Relaxed crystal structures

Tl2PdI4 (P21/c), relaxed in r2SCAN+rVV10:
{"group": "P2_1/n", "cell": {"a": 6.747, "b": 6.414, "c": 11.52, "beta": 84.89}, "sites": [["Pd", "2a", 0, 0, 0], ["Tl", "4e", 0.6215, 0.8508, 0.3258], ["I", "4e", 0.3195, 0.2434, 0.9783], ["I", "4e", 0.1218, 0.8197, 0.1873]]}

Tl2PtI4 (P21/c), relaxed in r2SCAN+rVV10:
{"group": "P2_1/n", "cell": {"a": 6.794, "b": 6.369, "c": 11.519, "beta": 85.19}, "sites": [["Pt", "2a", 0, 0, 0], ["Tl", "4e", 0.6364, 0.8406, 0.3289], ["I", "4e", 0.3191, 0.2399, 0.9785], ["I", "4e", 0.1263, 0.8091, 0.1831]]}
